Relaxed structures: Cmc21 WP2(010) on Pm-3m HfRu(100)

2 cells of WP2(010) on 3 of HfRu(100), with [100] along [010]; the film is strained by +1.5% and −2.9% in the plane and +0.3% along its normal. The learned potential PET-MAD placed the film on the substrate, for up to three pairs of terminations. DFT then relaxed up to 6 Å on each side of the interface, with the rest of the substrate held and the rest of the film rigid, and the same atoms of each slab alone.

The interface (12 Hf, 24 P, 12 Ru and 12 W atoms), relaxed in r2SCAN+rVV10:
60
Lattice="3.2194 0 0 0 9.6583 0 0 0 43.2" pbc="T T F"
Ru 1.609 1.605 7.462
Ru 1.609 4.825 7.462
Ru 1.609 8.044 7.462
Hf 0.001 3.216 8.764
Hf 0.001 6.435 8.764
Hf 0.001 9.654 8.764
Ru 1.611 1.608 10.479
Ru 1.611 4.827 10.479
Ru 1.611 8.046 10.479
Hf 0 0 12.018
Hf 0 3.219 12.018
Hf 0 6.439 12.018
Ru 1.609 1.609 13.621
Ru 1.609 4.854 13.663
Ru 1.609 8.026 13.676
Hf 3.219 3.243 15.167
Hf 3.219 9.625 15.21
Hf 3.219 6.438 15.371
Ru 1.609 1.59 16.723
Ru 1.608 4.839 16.9
Ru 1.609 8.077 16.91
Hf 3.217 3.236 18.277
Hf 3.217 0.137 18.384
Hf 3.217 6.089 19.098
P 1.607 8.053 19.44
P 1.607 2.379 20.061
P 1.607 5.484 21.196
W 3.217 8.583 21.228
P 1.607 0.704 21.39
W 3.217 3.676 21.39
P 1.607 7.894 23.011
P 1.607 3.082 23.124
W 3.217 6.066 23.145
W 3.217 1.233 23.269
P 1.607 4.689 24.498
P 1.607 9.44 24.488
P 3.216 2.206 25.556
P 3.216 7.035 25.556
W 1.607 3.615 26.792
W 1.607 8.444 26.792
P 3.219 0.634 27.024
P 3.219 5.463 27.024
P 3.219 3.056 28.605
P 3.219 7.885 28.605
W 1.608 1.206 28.835
W 1.608 6.035 28.835
P 3.217 4.631 30.075
P 3.217 9.46 30.075
P 1.607 2.23 31.132
P 1.607 7.059 31.132
W 3.218 3.637 32.401
W 3.218 8.467 32.401
P 1.611 0.649 32.561
P 1.611 5.479 32.561
W 0.001 1.2 34.294
P 1.611 3.101 34.337
W 0.001 6.03 34.294
P 1.611 7.931 34.337
P 1.609 4.805 35.742
P 1.609 9.634 35.742

The strained slab of Cmc21 WP2(010) alone (24 P and 12 W atoms), relaxed in r2SCAN+rVV10:
36
Lattice="3.2194 0 0 0 9.6583 0 0 0 30.24" pbc="T T F"
P 1.603 2.363 7.173
P 1.603 7.192 7.173
W 3.212 3.642 8.581
W 3.212 8.471 8.581
P 1.603 0.739 8.674
P 1.603 5.568 8.674
P 1.603 3.142 10.353
P 1.603 7.971 10.353
W 3.212 1.286 10.543
W 3.212 6.115 10.543
P 1.603 4.69 11.807
P 1.603 9.519 11.807
P 3.21 2.257 12.862
P 3.21 7.087 12.862
W 1.602 3.667 14.098
W 1.602 8.496 14.098
P 3.213 0.686 14.33
P 3.213 5.515 14.33
P 3.213 3.108 15.912
P 3.213 7.937 15.912
W 1.603 1.258 16.142
W 1.603 6.087 16.142
P 3.211 4.683 17.381
P 3.211 9.512 17.381
P 1.602 2.282 18.439
P 1.602 7.111 18.439
W 3.213 3.689 19.707
W 3.213 8.518 19.707
P 1.605 0.701 19.867
P 1.605 5.53 19.867
W 3.215 1.252 21.6
P 1.605 3.153 21.643
W 3.215 6.082 21.6
P 1.605 7.982 21.643
P 1.603 0.027 23.048
P 1.603 4.856 23.048

The interface (12 Hf, 24 P, 12 Ru and 12 W atoms), relaxed in r2SCAN+rVV10:
60
Lattice="3.2194 0 0 0 9.6583 0 0 0 43.2" pbc="T T F"
Hf 0.003 0.003 7.407
Hf 0.003 3.223 7.407
Hf 0.003 6.442 7.407
Ru 1.61 1.608 8.946
Ru 1.61 4.827 8.946
Ru 1.61 8.047 8.946
Hf 0.003 0 10.634
Hf 0.003 3.219 10.634
Hf 0.003 6.439 10.634
Ru 1.61 1.61 12.236
Ru 1.61 4.829 12.236
Ru 1.61 8.049 12.236
Hf 3.219 3.225 13.824
Hf 3.219 9.647 13.849
Hf 3.219 6.442 13.861
Ru 1.609 1.606 15.435
Ru 1.609 4.828 15.43
Ru 1.609 8.049 15.472
Hf 3.219 3.201 17.031
Hf 3.219 0.068 17.08
Hf 3.219 6.395 17.106
Ru 1.609 4.654 18.591
Ru 1.609 8.095 18.553
Ru 1.609 1.635 18.746
P 3.219 3.243 19.78
P 3.219 7.864 20.152
W 1.609 9.361 21.278
P 0 1.575 21.391
W 1.609 4.367 21.383
P 3.219 6.186 21.46
P 3.219 8.76 23.027
P 3.219 3.867 23.149
W 1.609 2.047 23.296
W 1.609 6.861 23.272
P 3.219 0.609 24.536
P 3.219 5.463 24.554
P 1.608 3.026 25.604
P 1.608 7.855 25.604
W 0 4.435 26.84
W 0 9.264 26.84
P 1.611 1.455 27.072
P 1.611 6.284 27.072
P 1.611 3.877 28.654
P 1.611 8.706 28.654
W 0.001 2.026 28.884
W 0.001 6.855 28.884
P 1.609 0.622 30.123
P 1.609 5.451 30.123
P 0 3.05 31.18
P 0 7.88 31.18
W 1.611 4.458 32.449
W 1.611 9.287 32.449
P 0.003 1.47 32.609
P 0.003 6.299 32.609
W 1.613 2.021 34.342
W 1.613 6.85 34.342
P 0.003 3.922 34.385
P 0.003 8.751 34.385
P 0.001 0.796 35.79
P 0.001 5.625 35.79
